Relaxed surfaces of Sb2AsSe2 (C2/m)

Miller indices refer to the conventional cell with roughly a = 11.3 Å, b = 4.1 Å, c = 12.9 Å, beta = 114.0°. A slab's termination, or an adsorbate's site, needn't be the most stable one. Unless it was free, the lattice is the bulk crystal's, which may come from another functional.

A (20-1) slab (6 As, 12 Sb and 12 Se atoms), relaxed in r2SCAN+D4:
30
Lattice="4.0328 0 0 2.0164 11.885 0 0 0 28.3591" pbc="T T F"
Sb 2.017 1.963 7.229
Se 4.033 5.035 7.255
Sb 2.017 7.17 7.326
As 4.033 0.163 7.425
Se 4.033 9.165 7.508
Se 2.017 2.753 9.69
Sb 4.033 4.761 9.801
As 2.017 11.698 9.831
Se 2.017 6.888 9.87
Sb 4.034 9.896 10.026
Sb 4.033 1.845 12.725
Se 2.016 4.936 12.86
As 2.016 0.054 12.97
Sb 4.033 7.081 12.952
Se 2.016 9.065 13.123
Se 4.033 2.615 15.236
Sb 2.016 4.599 15.407
As 4.033 11.626 15.389
Se 4.033 6.744 15.499
Sb 2.017 9.835 15.634
Sb 2.016 1.784 18.334
Se 4.032 4.792 18.489
As 2.016 11.867 18.528
Sb 2.016 6.919 18.558
Se 4.033 8.927 18.669
Se 2.016 2.515 20.851
As 2.016 11.517 20.934
Sb 4.032 4.51 21.034
Se 2.016 6.645 21.104
Sb 4.032 9.717 21.13

A (111) slab (6 As, 12 Sb and 12 Se atoms), relaxed in r2SCAN+D4:
30
Lattice="5.9442 0 0 2.2568 13.1435 0 0 0 23.7036" pbc="T T F"
As 2.546 12.755 7.181
Sb 6.368 11.156 7.272
Se 2.884 10.375 7.438
Se 5.347 7.409 7.547
Sb 4.616 5.07 8.419
Sb 1.849 7.059 8.531
Se 1.324 4.589 9.005
Se 4.193 1.859 9.328
Sb 0.519 0.597 9.699
As 5.655 11.547 9.807
Sb 4.773 9.093 10.435
As 7.892 11.458 10.751
Se 4.18 5.632 10.959
Se 7.176 8.038 10.977
Sb 3.414 2.787 11.67
Sb 6.628 5.493 12.033
Se 2.866 0.242 12.727
Se 5.861 2.648 12.745
As 4.406 9.965 12.953
Sb 7.525 12.33 13.269
As 6.643 9.877 13.897
Sb 3.578 7.683 14.005
Se 5.848 6.421 14.375
Se 2.773 3.691 14.699
Sb 2.248 1.221 15.173
Sb 5.425 3.21 15.285
Se 4.694 0.871 16.157
Se 3.47 11.049 16.266
Sb 5.93 10.268 16.432
As 3.808 8.668 16.522

A (114) slab (10 As, 20 Sb and 20 Se atoms), relaxed in r2SCAN+D4 with the first 18 atoms held:
50
Lattice="5.9442 0 0 0.4166 20.7394 0 0 0 24.9005" pbc="T T F"
As 0.661 4.939 10.631
Sb 4.229 16.683 10.969
Sb 1.601 7.444 11.064
Se 5.199 8.599 11.24
Se 4.779 19.418 11.487
Sb 2.433 20.573 11.663
Sb 5.75 11.334 11.758
As 2.957 2.338 12.096
Se 0.456 14.125 12.417
Se 2.211 10.783 12.483
As 5.237 1.83 12.805
Sb 2.861 13.574 13.143
Sb 0.233 4.335 13.238
Se 3.831 5.49 13.413
Se 3.411 16.309 13.661
Sb 1.065 17.464 13.837
Sb 4.382 8.225 13.931
As 2.005 19.968 14.27
As 5.178 8.249 6.851
Se 1.981 5.983 7.219
Sb 4.538 5.689 7.308
Sb 3.345 9.739 7.68
Sb 2.508 17.979 7.87
Se 3.182 20.516 8.044
Se 4.81 17.021 8.168
As 1.483 7.999 8.389
Sb 5.533 20.095 8.994
Se 5.699 1.882 9.183
Se 0.688 11.621 9.283
Sb 3.362 2.976 9.523
Sb 1.042 14.149 9.767
As 4.313 5.471 9.965
Se 3.569 14.005 10.219
Se 1.796 17.414 10.364
Se 0.871 7.494 14.537
Se 5.042 10.903 14.681
As 4.298 19.436 14.935
Sb 1.624 10.759 15.134
Sb 4.832 1.192 15.377
Se 1.979 13.287 15.617
Se 2.495 2.286 15.717
Sb 3.078 4.812 15.906
As 1.183 16.909 16.512
Se 3.801 7.887 16.732
Se 5.429 4.392 16.857
Sb 0.159 6.928 17.03
Sb 5.266 15.169 17.221
Sb 4.073 19.219 17.593
Se 0.685 18.925 17.682
As 3.433 16.659 18.05

A (115) slab (12 As, 24 Sb and 24 Se atoms), relaxed in r2SCAN+D4 with the first 22 atoms held:
60
Lattice="5.9442 0 0 1.7846 23.9475 0 0 0 25.2753" pbc="T T F"
Sb 0.604 1.498 10.605
Sb 3.91 20.047 10.905
As 3.397 10.488 11.085
Se 1.155 4.175 11.37
Sb 4.753 5.309 11.649
Se 6.315 19.433 11.578
Sb 4.337 12.942 11.743
Se 4.559 22.767 11.815
Se 1.991 14.077 12.023
As 5.693 7.764 12.308
Sb 6.965 22.152 12.488
Sb 2.542 16.754 12.787
As 2.029 7.194 12.967
Se 5.731 0.881 13.252
Sb 3.385 2.016 13.532
Se 4.947 16.139 13.46
Sb 2.969 9.649 13.626
Se 3.191 19.473 13.698
Se 6.567 10.783 13.906
As 4.325 4.471 14.19
Sb 5.597 18.858 14.37
Sb 1.174 13.46 14.67
Se 5.009 12.215 7.623
Sb 4.688 3.104 7.7
As 5.736 17.405 7.699
Se 1.07 2.11 7.885
As 2.329 14.326 7.944
Sb 1.581 11.754 8.012
Se 5.392 5.592 8.098
Se 4.78 20.749 8.331
Sb 7.031 19.32 8.65
Sb 1.844 5.078 8.934
As 4.47 13.954 9.182
Sb 5.127 23.281 9.237
Se 2.466 7.579 9.355
Sb 6.685 15.811 9.52
Se 1.713 22.865 9.632
Sb 6.087 8.66 9.803
Se 4.028 2.287 10.139
Se 3.374 17.353 10.228
As 1.09 11.096 10.546
As 0.688 3.862 14.73
Se 6.133 21.553 15.047
Se 3.694 12.672 15.137
Sb 1.635 6.298 15.472
Se 1.849 16.041 15.643
Sb 2.821 23.095 15.755
Se 5.256 7.38 15.92
Sb 4.38 15.625 16.038
As 3.252 1.004 16.093
Sb 5.878 9.88 16.341
Sb 2.475 19.585 16.626
Se 4.727 18.157 16.944
Se 2.33 9.366 17.177
As 5.393 0.633 17.332
Sb 6.141 3.204 17.263
Se 6.652 12.848 17.39
Sb 3.034 11.854 17.575
As 3.77 21.501 17.576
Se 2.713 2.743 17.652

A (20-3) slab (6 As, 12 Sb and 12 Se atoms), relaxed in r2SCAN+D4 with the first 10 atoms held:
30
Lattice="4.0328 0 0 -2.0164 16.468 0 0 0 25.5093" pbc="T T F"
Se 0 4.589 11.175
Se 2.016 1.278 11.346
As 0 13.54 11.98
Sb 2.016 10.173 12.486
Sb 2.016 6.108 12.683
Sb 0 2.617 12.827
Sb 2.016 15.02 13.023
As 0 11.653 13.529
Se 0 7.447 14.164
Se 2.016 4.136 14.334
Se 0 5.262 7.204
Se 2.016 8.511 7.199
As 0 0.821 7.989
Sb 2.016 6.301 8.622
Sb 0 9.817 8.668
Sb 2.016 2.377 8.991
Sb 0 13.941 9.24
As 2.016 15.632 9.782
Se 2.016 11.43 10.241
Se 0 8.093 10.498
Se 2.016 0.633 15.012
Se 2.016 13.763 15.268
As 2.016 9.561 15.728
Sb 0 11.252 16.269
Sb 0 6.348 16.519
Sb 0 15.377 16.841
Sb 0 2.424 16.887
As 2.016 7.905 17.521
Se 0 0.215 18.31
Se 2.016 3.463 18.305

A (31-6) slab (12 As, 24 Sb and 24 Se atoms), relaxed in r2SCAN+D4 with the first 22 atoms held:
60
Lattice="8.2377 0 0 3.2972 17.2313 0 0 0 25.4357" pbc="T T F"
Se 3.269 8.168 10.745
Se 5.304 11.046 10.916
As 4.454 1.238 11.265
Se 5.463 14.887 11.438
Sb 6.81 8.598 11.54
Sb 9.047 16.099 11.479
Sb 7.04 12.598 12.008
Sb 4.803 5.097 12.069
Se 8.387 6.309 12.11
As 6.099 2.727 12.283
Se 8.545 10.15 12.632
Se 10.581 13.028 12.803
As 1.492 3.22 13.153
Se 10.74 16.869 13.326
Sb 2.788 0.85 13.367
Sb 3.849 10.581 13.427
Sb 4.079 14.58 13.896
Sb 1.842 7.08 13.956
Se 5.425 8.291 13.998
As 3.138 4.709 14.171
Se 5.584 12.133 14.52
Se 7.62 15.01 14.691
Se 2.873 7.052 7.131
Se 3.236 11.066 7.721
As 5.036 14.287 7.702
As 6.865 15.837 7.939
Sb 4.529 4.304 8.031
Sb 5.799 11.804 8.237
Se 6.15 2.265 8.32
Sb 4.661 8.246 8.452
Sb 2.755 0.849 8.75
Se 6.237 6.056 8.793
Se 8.331 9.149 8.955
As 10.63 16.502 9.367
Sb 1.425 6.811 9.452
Se 8.261 12.918 9.583
Sb 3.523 14.12 9.87
Sb 10.021 10.884 9.961
Sb 7.764 3.074 10.176
Se 3.08 4.265 10.255
As 0.733 0.671 10.499
As 6.859 5.276 14.937
Se 4.512 1.682 15.181
Sb 8.065 2.873 15.26
Sb 9.105 12.295 15.475
Sb 7.366 9.058 15.566
Se 2.627 10.261 15.853
Sb 9.464 16.368 15.983
As 8.497 6.677 16.069
Se 10.795 14.029 16.48
Se 4.651 17.122 16.643
Sb 4.836 5.098 16.685
Sb 6.228 14.933 16.984
Se 1.442 3.683 17.115
Sb 5.089 11.375 17.199
Sb 3.062 1.644 17.405
As 4.023 7.341 17.497
As 5.853 8.892 17.734
Se 7.653 12.112 17.715
Se 8.016 16.126 18.305

A (313) slab (12 As, 24 Sb and 24 Se atoms), relaxed in r2SCAN+D4 with the first 26 atoms held:
60
Lattice="8.2377 0 0 -3.0016 17.0011 0 0 0 26.3085" pbc="T T F"
Sb -1.468 16.998 10.967
Sb -0.551 3.3 11.12
As 0.806 9.705 11.274
Sb -1.16 12.679 11.276
Se 2.989 2.49 11.522
Se 0.833 5.746 11.515
Se 2.424 12.595 12.485
Se 0.268 15.85 12.479
Sb 4.417 5.661 12.725
As 2.451 8.635 12.726
Sb 3.808 15.04 12.88
Sb 4.725 1.343 13.034
As 6.082 7.748 13.188
Sb 4.117 10.722 13.189
Se 0.028 0.532 13.435
Se 6.11 3.788 13.428
Se -0.538 10.637 14.398
Se 5.544 13.892 14.392
Sb 1.455 3.703 14.638
As -0.51 6.677 14.639
Sb 0.847 13.082 14.793
Sb -1.238 16.386 14.947
As 3.121 5.79 15.101
Sb 1.155 8.764 15.102
Se 3.148 1.83 15.342
Se 2.303 15.576 15.348
Sb 7.368 4.466 7.565
Se 0.676 6.568 7.67
Se 0.666 2.751 8.573
Se 0.082 16.547 8.794
Sb 1.979 9.616 8.9
As 3.887 11.491 9.029
As 0.066 12.184 8.981
Sb 4.229 1.77 9.207
Sb 2.388 5.585 9.326
Se 3.8 7.73 9.488
Se 5.951 4.709 9.787
Sb 2.151 13.392 9.839
Se 5.426 14.595 10.525
Se 6.233 0.881 10.593
Sb -0.895 7.651 10.789
As 5.335 10.673 10.809
Se 2.58 11.839 16.296
Se 4.687 8.673 16.418
As 4.8 4.773 16.568
Sb 6.126 10.907 16.566
Sb 6.648 2.309 16.677
Sb 6.435 6.885 16.993
Sb 4.001 14.812 17.149
Se 0.095 0.098 17.243
As 0.893 3.26 17.212
Se -0.604 13.595 17.168
Sb 4.357 0.409 18.208
Se 1.085 5.379 18.319
Se -0.454 9.947 18.267
Sb 1.045 12.14 18.431
Sb 3.587 4.98 18.943
Se 2.376 15.201 19.224
As 6.141 2.036 19.309
As 3.848 2.512 19.928

A (11-2) slab (8 As, 16 Sb and 16 Se atoms), relaxed in r2SCAN+D4 with the first 16 atoms held:
40
Lattice="5.9442 0 0 -1.8471 13.2073 0 0 0 27.5282" pbc="T T F"
Sb 2.125 7.399 11.347
Sb 5.289 4.444 11.666
Se 4.53 8.028 12.006
Se 1.407 10.146 12.109
Sb 2.496 0.523 12.449
Sb 3.812 10.776 12.768
As 2.068 3.002 13.457
Se 4.842 0.167 13.562
Se 1.575 6.456 13.967
As 4.349 3.621 14.071
Sb 0.757 9.054 14.761
Sb 3.921 6.1 15.079
Se 3.162 9.684 15.419
Se 0.039 11.802 15.522
Sb 1.128 2.179 15.862
Sb 2.444 12.432 16.181
Se 4.328 2.986 7.143
As -1.488 13.081 7.684
Sb 3.519 5.319 7.999
Sb 0.62 2.465 8.363
Se -0.055 6.175 8.494
Se 2.771 8.38 8.698
Sb 2.236 12.28 8.931
Sb -0.765 8.575 9.408
Se -1.372 11.895 9.916
As 3.424 1.393 10.099
Se 2.895 4.742 10.554
As 5.67 1.954 10.817
As 0.746 4.669 16.711
Se 3.521 1.881 16.975
As 2.992 5.23 17.429
Se -0.003 7.936 17.613
Sb -0.609 11.256 18.12
Sb 2.333 7.551 18.597
Se 1.799 11.45 18.83
Se 0.527 0.448 19.034
Sb -0.147 4.158 19.165
Sb 2.898 1.304 19.53
As 0.114 6.75 19.844
Se 2.089 3.637 20.385

A (012) slab (14 As, 28 Sb and 28 Se atoms), relaxed in r2SCAN+D4 with the first 26 atoms held:
70
Lattice="11.1836 0 0 -5.374 14.3617 0 0 0 25.7959" pbc="T T F"
Se 1.405 8.676 10.918
Sb 1.484 4.998 10.977
Sb -1.151 8.445 11.075
Sb 1.369 11.579 11.385
Sb 4.107 0.664 11.482
Se -1.188 11.348 11.541
Se 1.227 14.359 11.934
As 6.804 3.517 11.982
As 4.38 3.277 12.145
Se 4.582 6.797 12.193
Sb 7.076 6.13 12.646
Se 6.997 9.808 12.586
Sb 4.44 9.577 12.743
Sb -4.223 12.711 13.053
Sb 9.699 1.796 13.15
Se 4.404 12.48 13.21
Se 1.01 1.13 13.603
As 1.212 4.649 13.651
As -1.212 4.41 13.813
Se -1.01 7.93 13.861
Sb 1.484 7.263 14.314
Se 1.405 10.941 14.255
Sb -1.151 10.71 14.411
Sb 1.369 13.844 14.721
Sb 4.107 2.929 14.819
Se -1.188 13.613 14.878
Se -1.093 2.968 6.94
As 10.465 0.604 7.267
Se 1.401 6.202 7.626
Sb 1.288 2.297 7.736
Sb -1.137 6.196 7.943
Se -1.087 8.867 8.083
As 6.907 1.334 8.313
Sb 1.522 8.849 8.253
Se 1.217 11.908 8.616
Sb -1.239 12.572 8.646
Se 4.618 4.42 8.796
As 4.57 0.846 8.885
Se 7.109 7.474 9.215
Sb 7.084 3.816 9.304
Sb 4.669 6.969 9.456
Sb 9.112 0.085 9.552
Se 4.347 10.278 9.763
Sb 6.837 10.474 9.932
As 1.136 2.372 10.4
Se -4.419 13.183 10.442
As 9.9 2.396 10.584
Se -1.066 5.692 10.571
Se 6.658 2.235 15.225
As 6.876 5.531 15.212
As 4.456 5.555 15.396
Se 4.637 9.105 15.354
Sb 4.564 11.815 15.864
Se -4.129 12.01 16.033
Sb 7.663 7.841 16.243
Sb 0.923 0.958 16.34
Sb -1.493 4.111 16.492
Se 9.666 0.453 16.581
As 1.022 7.081 16.911
Se 0.974 3.506 17
Sb 1.457 9.717 17.15
Se -0.999 10.381 17.18
As -1.315 6.593 17.483
Sb -1.304 13.44 17.543
Se 1.305 13.422 17.713
Sb 6.729 1.73 17.853
Sb 4.303 5.63 18.06
Se 4.191 1.725 18.17
As 6.31 7.322 18.529
Se 6.685 4.959 18.856

A (11-3) slab (16 As, 32 Sb and 32 Se atoms), relaxed in r2SCAN+D4 with the first 30 atoms held:
80
Lattice="11.8885 0 0 2.7291 15.2499 0 0 0 26.1043" pbc="T T F"
Se 1.322 4.204 10.941
Se 7.266 4.204 10.941
As 5.237 13.243 10.984
As 11.182 13.243 10.984
Sb 6.548 7.052 11.068
Sb 12.492 7.052 11.068
Se 5.731 9.763 11.26
Se 11.675 9.763 11.26
Sb 2.08 0.634 11.412
Sb 8.025 0.634 11.412
Sb 7.961 12.238 13.052
Sb 13.905 12.238 13.052
Se 4.31 3.11 13.204
Se 10.255 3.11 13.204
Sb 3.493 5.82 13.396
Sb 9.437 5.82 13.396
Se 2.775 8.669 13.523
Se 8.719 8.669 13.523
As 7.533 14.879 13.48
As 13.477 14.879 13.48
As 1.14 0.371 13.94
As 7.085 0.371 13.94
Se 5.898 6.581 13.897
Se 11.843 6.581 13.897
Sb 5.18 9.43 14.024
Sb 11.124 9.43 14.024
Se 4.363 12.14 14.216
Se 10.307 12.14 14.216
Sb 0.712 3.012 14.368
Sb 6.657 3.012 14.368
Se 3.953 13.383 7.274
Se 9.826 13.461 7.297
Sb 0.366 0.601 7.612
Sb 6.218 0.663 7.646
Se 11.409 3.728 7.631
As 10.382 9.947 7.648
Se 5.4 3.782 7.663
Sb 10.633 7.242 7.743
As 6.929 10.985 7.793
Se 2.667 1.643 7.95
Se 8.588 1.694 7.905
As 5.045 9.424 7.856
Sb 7.808 4.176 8.277
Sb 1.91 4.278 8.304
Se 13.119 7.257 8.308
Se 6.484 7.557 8.392
Sb 12.125 13.254 8.504
Sb 6.226 13.456 8.506
As 12.425 10.598 8.713
Sb 8.67 10.114 9.707
Sb 3.402 9.752 10.087
Se 11.568 0.643 10.238
Se 5.619 0.695 10.267
Sb 10.755 3.365 10.338
Se 10.048 6.417 10.306
Sb 4.78 3.4 10.403
As 2.982 12.426 10.52
As 8.848 12.668 10.536
Se 4.078 6.262 10.758
Se 8.842 5.575 16.022
Sb 12.525 14.602 15.966
As 9.226 1.969 16.076
Sb 2.016 8.454 16.119
Sb 6.637 14.88 16.058
Sb 7.987 8.629 16.171
Se 2.838 5.628 16.268
Se 13.322 11.115 16.587
Se 7.374 11.227 16.557
As 3.33 2.061 16.7
As 5.471 3.128 16.731
Sb 5.258 6.256 16.658
As 11.465 2.752 16.848
Sb 9.87 11.783 16.842
Sb 3.722 12.216 16.848
Se 4.485 8.886 16.922
Se 10.372 9.111 16.989
Sb 11.14 5.388 17.123
Se 2.94 14.658 17.192
Se 8.872 14.665 17.464
Sb 7.324 1.677 18.042
